Relaxed point defects in ZrHfNi2Ge2 (P-4m2)

Each is one defect in a periodic cell, named by the atoms that it adds and removes. Nearby atoms may have rearranged, and its site needn't be the most stable one. Unless it was free, the lattice is the bulk crystal's, which may come from another functional.

Ni in place of one Hf atom (Ge36Hf17Ni37Zr18, charge -4), relaxed in r2SCAN:
108
Lattice="-4.1278 -12.3835 0 -8.2557 8.2557 -5.8378 4.1278 4.1278 -11.6756" pbc="T T T"
Zr -8.248 0.012 -17.502
Ni -4.127 6.203 -16.043
Ni -4.13 10.303 -16.047
Hf -6.195 -2.045 -14.586
Ge -8.25 0.009 -14.589
Ge -4.196 0.058 -14.589
Hf -2.11 2.067 -14.588
Ge -4.192 4.07 -14.591
Hf -6.189 6.174 -14.587
Hf -2.085 6.181 -14.591
Ge -4.133 8.257 -14.589
Ge -0.019 8.252 -14.587
Ni -7.314 2.065 -13.804
Ni -2.082 -4.13 -13.142
Ni -6.184 -0.064 -13.108
Ni -2.06 -0.003 -13.134
Ni -2.054 4.134 -13.136
Ni -6.181 4.19 -13.112
Ni -6.195 8.258 -13.137
Ni -2.07 8.251 -13.137
Zr -4.135 -4.125 -11.666
Zr -0.002 -4.137 -11.661
Ge -6.208 -2.053 -11.668
Ge -2.073 -2.063 -11.666
Ge 2.056 -2.062 -11.668
Zr -8.258 0.038 -11.697
Zr -4.142 0.005 -11.686
Zr -0.004 0.002 -11.668
Ge -6.201 2.064 -11.691
Ge -2.065 2.066 -11.667
Ge 2.062 2.068 -11.666
Zr -8.256 4.088 -11.703
Zr -4.138 4.122 -11.689
Zr 0.001 4.132 -11.665
Ge -6.207 6.181 -11.672
Ge -2.073 6.191 -11.666
Zr -4.135 8.26 -11.673
Ge -2.071 -6.19 -11.649
Ni -0.05 -6.192 -10.258
Ni -4.129 -6.192 -10.187
Ni -8.265 -2.062 -10.196
Ni -4.135 -2.07 -10.194
Ni -0.003 -2.048 -10.204
Ni -8.287 2.064 -10.158
Ni -4.114 2.063 -10.189
Ni 0.003 2.066 -10.193
Ni -4.132 6.196 -10.198
Hf -6.197 -6.189 -8.751
Ge 0.004 -4.134 -8.753
Hf -6.204 -2.06 -8.754
Ge -4.132 -0.004 -8.755
Hf -6.202 2.059 -8.776
Hf -2.065 2.064 -8.753
Ge -8.269 4.125 -8.756
Ge -4.135 4.127 -8.757
Hf -6.2 6.186 -8.762
Hf -2.015 -6.19 -8.722
Ge -8.268 -4.125 -8.747
Ge -4.135 -4.132 -8.745
Hf -10.329 -2.061 -8.735
Hf -2.062 -2.075 -8.748
Ge -8.271 0.001 -8.748
Ge 0.001 0.003 -8.748
Hf 2.073 2.077 -8.744
Ge -0.005 4.133 -8.741
Ni -2.112 -8.274 -7.285
Ni -10.328 -4.138 -7.323
Ni -6.206 -4.129 -7.306
Ni -2.113 -4.107 -7.286
Ni -10.334 0.003 -7.312
Ni -6.196 0.001 -7.309
Ni -2.069 0.001 -7.3
Ni -6.197 4.121 -7.313
Ni -2.078 4.126 -7.302
Ge -2.074 -10.312 -5.817
Zr -4.147 -8.256 -5.823
Ge -6.214 -6.188 -5.826
Ge -2.095 -6.191 -5.812
Zr -8.284 -4.111 -5.814
Zr -4.155 -4.122 -5.826
Ge -6.211 -2.06 -5.83
Ge -2.072 -2.07 -5.828
Zr -8.281 -0.014 -5.818
Zr -4.141 -0.004 -5.835
Zr -0.003 -0.004 -5.834
Ge -6.207 2.057 -5.838
Ge -2.077 2.06 -5.827
Zr -8.259 4.128 -5.839
Zr -4.141 4.124 -5.836
Ge -6.199 6.189 -5.837
Ge -10.33 -2.064 -5.748
Ni -8.262 -6.209 -4.367
Ni -4.155 -6.19 -4.351
Ni -8.224 -2.066 -4.391
Ni -4.14 -2.061 -4.355
Ni -0.011 -2.068 -4.363
Ni -4.137 2.059 -4.363
Ni -0.017 2.059 -4.354
Ge -4.15 -8.253 -2.903
Hf -6.224 -6.178 -2.907
Hf -2.085 -6.191 -2.906
Ge -4.148 -4.122 -2.907
Hf -2.073 -2.063 -2.917
Ge -4.143 -0.002 -2.911
Ge -0.011 -0.001 -2.911
Hf -2.077 2.064 -2.904
Ni -2.074 -4.12 -1.466
Ni -2.073 0 -1.468

Ni in place of one Ge atom (Ge35Hf18Ni37Zr18, charge -3, atomic moments summing to 0.9 μB), relaxed in r2SCAN:
108
Lattice="-4.1278 -12.3835 0 -8.2557 8.2557 -5.8378 4.1278 4.1278 -11.6756" pbc="T T T"
Ni -4.133 6.178 -16.051
Ni -4.117 10.334 -16.046
Hf -6.19 2.067 -14.682
Hf -6.19 -2.046 -14.608
Ge -8.265 0.01 -14.591
Ge -4.114 0.002 -14.589
Hf -2.03 2.061 -14.567
Ge -4.114 4.12 -14.597
Hf -6.187 6.176 -14.613
Hf -2.068 6.191 -14.603
Ge -4.128 8.256 -14.599
Ge -0.003 8.258 -14.594
Ni -6.19 -0.004 -13.151
Ni -6.186 4.129 -13.159
Ni -6.187 8.251 -13.155
Ni -2.064 8.261 -13.156
Ni -2.062 -4.132 -13.145
Ni -2.044 -0.011 -13.127
Ni -2.044 4.135 -13.138
Ge -2.064 -6.184 -11.655
Zr 0.07 -4.207 -11.684
Zr -4.128 -4.125 -11.679
Ge -6.197 -2.062 -11.674
Ge -2.037 -2.086 -11.671
Zr -8.257 -0.002 -11.681
Zr -4.124 -0.008 -11.684
Zr 0.021 0.002 -11.67
Ge -6.191 2.06 -11.708
Ge -2.054 2.061 -11.663
Ge 2.099 2.1 -11.668
Zr -4.123 4.117 -11.693
Zr 0.017 4.134 -11.673
Ge -6.188 6.188 -11.692
Ge -2.066 6.194 -11.679
Zr -4.128 8.259 -11.679
Ge -10.326 -2.063 -11.641
Ni -4.147 -6.188 -10.2
Ni -8.261 -2.065 -10.199
Ni -4.135 -2.065 -10.2
Ni 0.009 -2.07 -10.205
Ni -8.249 2.072 -10.224
Ni -4.122 2.054 -10.206
Ni 0.006 2.066 -10.195
Ni -4.119 6.175 -10.226
Ni -0.077 -6.179 -10.13
Ge -8.267 -4.14 -8.766
Ge -4.144 -4.118 -8.754
Ge -0.011 -4.132 -8.757
Hf -2.061 -2.064 -8.762
Ge -8.27 0.011 -8.765
Ge -4.134 -0.007 -8.757
Ge 0.006 -0.003 -8.755
Hf -6.195 2.051 -8.767
Hf -2.062 2.061 -8.755
Hf 2.076 2.069 -8.754
Ge -8.254 4.126 -8.764
Ge -4.128 4.114 -8.761
Hf -6.187 6.156 -8.787
Hf -2.075 6.197 -8.753
Hf -2.101 -6.187 -8.73
Hf -6.217 -2.063 -8.747
Ge -0.01 4.125 -8.748
Hf -10.321 -2.063 -8.641
Ni -10.306 -4.216 -7.38
Ni -10.333 0.088 -7.38
Ni -2.078 -8.263 -7.296
Ni -6.2 -4.122 -7.311
Ni -2.081 -4.115 -7.301
Ni -6.203 -0.009 -7.309
Ni -2.063 0.003 -7.311
Ni -6.192 4.106 -7.316
Ni -2.072 4.123 -7.309
Zr -8.321 -4.052 -5.85
Zr 0.003 -4.128 -5.859
Zr -4.141 -8.253 -5.829
Ge -6.226 -6.169 -5.837
Ge -2.074 -6.187 -5.837
Zr -4.144 -4.115 -5.839
Zr -12.294 -4.02 -5.849
Ni -10.314 -2.07 -5.817
Ge -6.196 -2.061 -5.821
Ge -2.067 -2.058 -5.837
Zr -8.349 -0.103 -5.849
Zr -4.135 0.002 -5.841
Zr 0.005 0.004 -5.839
Ge -6.227 2.031 -5.839
Ge -2.068 2.063 -5.829
Zr -8.252 4.129 -5.837
Zr -4.14 4.126 -5.838
Ge -6.194 6.191 -5.849
Ni -8.263 -6.191 -4.371
Ni -4.142 -6.177 -4.379
Ni -4.109 -2.055 -4.36
Ni -0.001 -2.072 -4.385
Ni -4.123 2.063 -4.361
Ni 0.002 2.064 -4.358
Ni -8.178 -2.08 -4.298
Ge -4.126 -8.239 -2.921
Hf -6.199 -6.192 -2.918
Hf -2.067 -6.155 -2.947
Ge -4.124 -4.122 -2.914
Hf -2.05 -2.048 -2.916
Ge -4.115 0.01 -2.914
Ge 0.011 -0.007 -2.926
Hf -2.045 2.07 -2.908
Ni -2.054 -4.109 -1.473
Ni -2.046 0.015 -1.466
Ge -2.063 -6.192 -0.012
